Relaxed structures: Fm-3m Cu(111) on P63mc ZnS(0001)A [4H polytype]

9 cells of Cu(111) on 4 of ZnS(0001)A, with [01-1] along [11-20]; the film is strained by +0.3% and +0.3% in the plane and −0.1% along its normal. The learned potential PET-MAD placed the film on the substrate, for up to three pairs of terminations. DFT then relaxed up to 6 Å on each side of the interface, with the rest of the substrate held and the rest of the film rigid, and the same atoms of each slab alone.

The interface (Cu54S32Zn32), relaxed in r2SCAN+rVV10:
118
Lattice="7.5918 0 0 -3.7959 6.5747 0 0 0 50.4" pbc="T T F"
S 3.794 2.159 7.479
S -1.864 5.505 7.481
S 1.863 5.505 7.481
Zn 3.795 0.009 8.358
Zn 2.279 3.515 8.414
Zn 5.309 3.516 8.412
Zn 3.794 6.139 8.413
S -0.002 0.02 10.677
S 3.795 0.003 10.704
S -1.886 3.282 10.677
S 1.881 3.282 10.677
Zn 1.915 1.089 11.462
Zn 5.675 1.089 11.461
Zn -0.002 4.406 11.461
Zn 3.793 4.387 11.474
S 1.898 1.096 13.794
S 5.694 1.096 13.794
S 0 4.383 13.794
S 3.796 4.383 13.794
Zn 0 0 14.573
Zn 3.796 0 14.573
Zn -1.898 3.287 14.573
Zn 1.898 3.287 14.573
S 0 0 16.897
S 3.796 0 16.897
S -1.898 3.287 16.897
S 1.898 3.287 16.897
Zn 0 2.192 17.676
Zn 3.796 2.192 17.676
Zn -1.898 5.479 17.676
Zn 1.898 5.479 17.676
S 0 2.192 20.007
S 3.796 2.192 20.007
S -1.898 5.479 20.007
S 1.898 5.479 20.007
Zn 0 0 20.786
Zn 3.796 0 20.786
Zn -1.898 3.287 20.786
Zn 1.898 3.287 20.786
S 0 0 23.109
S 3.796 0 23.109
S -1.898 3.287 23.109
S 1.898 3.287 23.109
Zn 1.898 1.096 23.888
Zn 5.694 1.096 23.888
Zn 0 4.383 23.888
Zn 3.796 4.383 23.888
S 1.907 1.114 26.204
S 5.7 1.087 26.234
S 0.019 4.367 26.216
S 3.782 4.36 26.206
Zn -3.762 6.551 26.947
Zn -1.897 3.303 26.977
Zn -0.019 6.559 26.973
Zn 1.903 3.28 27.051
S -3.654 6.487 29.248
S -1.905 3.374 29.286
S -0.094 6.523 29.28
S 1.904 3.276 29.429
Zn -0.052 2.13 30
Zn 1.915 5.545 29.977
Zn 3.848 2.15 30.144
Zn -1.86 5.444 30.498
S 5.77 1.027 31.394
Cu -1.837 3.999 32.718
Cu -3.075 6.133 32.722
Cu -0.607 6.129 32.719
Cu 1.962 1.772 32.761
Cu 4.373 1.833 32.838
Cu 0.697 3.955 32.768
Cu 3.22 3.951 32.762
Cu -0.451 1.837 32.855
Cu 1.957 6.01 32.855
Cu 1.958 0.31 34.805
Cu 4.472 0.296 34.832
Cu 7.035 0.296 34.837
Cu 3.221 2.497 34.847
Cu 5.753 2.515 34.832
Cu -0.569 4.685 34.803
Cu 1.959 4.679 34.85
Cu 4.483 4.684 34.804
Cu 0.701 2.5 34.85
Cu 0.691 1.036 36.881
Cu 3.216 1.034 36.883
Cu 5.751 1.036 36.873
Cu -0.574 3.233 36.879
Cu 1.955 3.228 36.883
Cu 4.485 3.232 36.883
Cu -1.841 5.419 36.858
Cu 0.686 5.415 36.879
Cu 3.221 5.418 36.88
Cu -0.575 1.766 38.928
Cu 1.956 1.766 38.928
Cu 4.486 1.766 38.928
Cu -1.84 3.958 38.928
Cu 0.69 3.958 38.928
Cu 3.221 3.958 38.928
Cu -3.105 6.149 38.928
Cu -0.575 6.149 38.928
Cu 1.956 6.149 38.928
Cu 1.96 0.297 40.958
Cu 4.49 0.297 40.958
Cu 7.021 0.297 40.958
Cu 0.694 2.489 40.958
Cu 3.225 2.489 40.958
Cu 5.756 2.489 40.958
Cu -0.571 4.68 40.958
Cu 1.96 4.68 40.958
Cu 4.49 4.68 40.958
Cu 0.694 1.028 42.981
Cu 3.225 1.028 42.981
Cu 5.756 1.028 42.981
Cu -0.571 3.22 42.981
Cu 1.96 3.22 42.981
Cu 4.49 3.22 42.981
Cu -1.836 5.412 42.981
Cu 0.694 5.412 42.981
Cu 3.225 5.412 42.981

The strained slab of Fm-3m Cu(111) alone (Cu54), relaxed in r2SCAN+rVV10:
54
Lattice="7.5918 0 0 -3.7959 6.5747 0 0 0 24" pbc="T T F"
Cu 1.23 0.71 6.903
Cu 3.76 0.71 6.903
Cu 6.291 0.71 6.903
Cu -0.035 2.902 6.903
Cu 2.495 2.902 6.903
Cu 5.026 2.901 6.903
Cu -1.301 5.093 6.903
Cu 1.23 5.093 6.903
Cu 3.76 5.093 6.903
Cu -0.036 1.442 8.928
Cu 2.494 1.442 8.928
Cu 5.025 1.442 8.928
Cu -1.301 3.633 8.928
Cu 1.229 3.634 8.929
Cu 3.76 3.634 8.928
Cu -2.567 5.825 8.928
Cu -0.036 5.825 8.928
Cu 2.494 5.825 8.928
Cu 1.226 2.175 10.971
Cu 3.757 2.176 10.971
Cu 6.287 2.175 10.971
Cu -0.039 4.367 10.971
Cu 2.492 4.367 10.971
Cu 5.022 4.367 10.971
Cu -1.304 6.559 10.971
Cu 1.226 6.559 10.971
Cu 3.757 6.559 10.97
Cu 1.231 0.713 13.014
Cu 3.761 0.713 13.014
Cu 6.292 0.713 13.014
Cu -0.035 2.905 13.014
Cu 2.496 2.905 13.014
Cu 5.027 2.905 13.014
Cu -1.3 5.096 13.014
Cu 1.231 5.096 13.014
Cu 3.761 5.096 13.014
Cu -0.031 1.436 15.044
Cu 2.5 1.436 15.044
Cu 5.031 1.436 15.044
Cu -1.296 3.627 15.044
Cu 1.235 3.627 15.044
Cu 3.765 3.627 15.044
Cu -2.561 5.819 15.044
Cu -0.03 5.819 15.044
Cu 2.5 5.819 15.044
Cu 1.235 2.167 17.067
Cu 3.765 2.167 17.067
Cu 6.296 2.167 17.067
Cu -0.03 4.359 17.067
Cu 2.5 4.359 17.067
Cu 5.031 4.359 17.067
Cu -1.296 6.55 17.067
Cu 1.235 6.55 17.067
Cu 3.765 6.55 17.067

The interface (Cu54S32Zn32), relaxed in r2SCAN+rVV10:
118
Lattice="7.5918 0 0 -3.7959 6.5747 0 0 0 50.4" pbc="T T F"
S -1.9 3.336 7.47
S -3.764 6.56 7.468
S -0.039 6.561 7.471
Zn -0.384 1.977 8.399
Zn 4.178 1.977 8.399
Zn -1.901 5.486 8.357
Zn 1.894 5.923 8.401
S 0.001 2.197 10.67
S 3.793 2.196 10.671
S -1.899 5.483 10.711
S 1.897 5.48 10.672
Zn 1.897 3.291 11.448
Zn -1.899 3.304 11.463
Zn -3.784 6.572 11.463
Zn -0.013 6.571 11.463
S 0 0 13.787
S 3.796 0 13.787
S -1.898 3.287 13.787
S 1.898 3.287 13.787
Zn 1.898 1.096 14.566
Zn 5.694 1.096 14.566
Zn 0 4.383 14.566
Zn 3.796 4.383 14.566
S 1.898 1.096 16.897
S 5.694 1.096 16.897
S 0 4.383 16.897
S 3.796 4.383 16.897
Zn 0 0 17.676
Zn 3.796 0 17.676
Zn -1.898 3.287 17.676
Zn 1.898 3.287 17.676
S 0 0 19.999
S 3.796 0 19.999
S -1.898 3.287 19.999
S 1.898 3.287 19.999
Zn 0 2.192 20.778
Zn 3.796 2.192 20.778
Zn -1.898 5.479 20.778
Zn 1.898 5.479 20.778
S 0 2.192 23.109
S 3.796 2.192 23.109
S -1.898 5.479 23.109
S 1.898 5.479 23.109
Zn 0 0 23.889
Zn 3.796 0 23.889
Zn -1.898 3.287 23.889
Zn 1.898 3.287 23.889
S -1.881 3.289 26.224
S 1.902 3.29 26.228
S 0.012 6.566 26.227
S 3.788 6.57 26.164
Zn 1.877 1.073 26.943
Zn 5.72 1.09 26.989
Zn 0.006 4.381 27.049
Zn 3.813 4.406 26.972
S 1.788 1.008 29.247
S 5.806 1.06 29.301
S 3.842 4.492 29.281
S 0.026 4.381 29.438
Zn 1.989 3.234 29.946
Zn 3.805 0.07 30.023
Zn 5.676 3.267 30.174
Zn 3.791 6.56 30.505
S 3.717 2.169 31.399
Cu 1.189 0.691 32.73
Cu 6.315 0.692 32.721
Cu 3.753 5.134 32.726
Cu -0.057 2.908 32.77
Cu 5.127 2.972 32.84
Cu -1.309 5.085 32.757
Cu 1.213 5.095 32.784
Cu 3.743 0.571 32.856
Cu 2.361 2.971 32.871
Cu -0.045 1.448 34.811
Cu 2.469 1.431 34.846
Cu 5.031 1.434 34.835
Cu 3.752 3.651 34.84
Cu -2.57 5.821 34.81
Cu 2.482 5.822 34.812
Cu -1.31 3.637 34.851
Cu 1.21 3.636 34.862
Cu -0.05 5.817 34.855
Cu 1.213 2.171 36.892
Cu 3.75 2.174 36.879
Cu 6.28 2.174 36.884
Cu -0.05 4.366 36.89
Cu 2.483 4.37 36.89
Cu 5.016 4.37 36.886
Cu -1.316 6.553 36.888
Cu 1.219 6.556 36.885
Cu 3.748 6.557 36.865
Cu 1.219 0.712 38.935
Cu 3.75 0.712 38.935
Cu 6.28 0.712 38.935
Cu -0.046 2.903 38.935
Cu 2.485 2.903 38.935
Cu 5.015 2.903 38.935
Cu -1.311 5.095 38.935
Cu 1.219 5.095 38.935
Cu 3.75 5.095 38.935
Cu -0.042 1.434 40.964
Cu 2.489 1.434 40.964
Cu 5.019 1.434 40.964
Cu -1.307 3.626 40.964
Cu 1.223 3.626 40.964
Cu 3.754 3.626 40.964
Cu -2.573 5.818 40.964
Cu -0.042 5.818 40.964
Cu 2.489 5.818 40.964
Cu 1.223 2.166 42.987
Cu 3.754 2.166 42.987
Cu 6.284 2.166 42.987
Cu -0.042 4.357 42.987
Cu 2.489 4.357 42.987
Cu 5.019 4.357 42.987
Cu -1.307 6.549 42.987
Cu 1.223 6.549 42.987
Cu 3.754 6.549 42.987
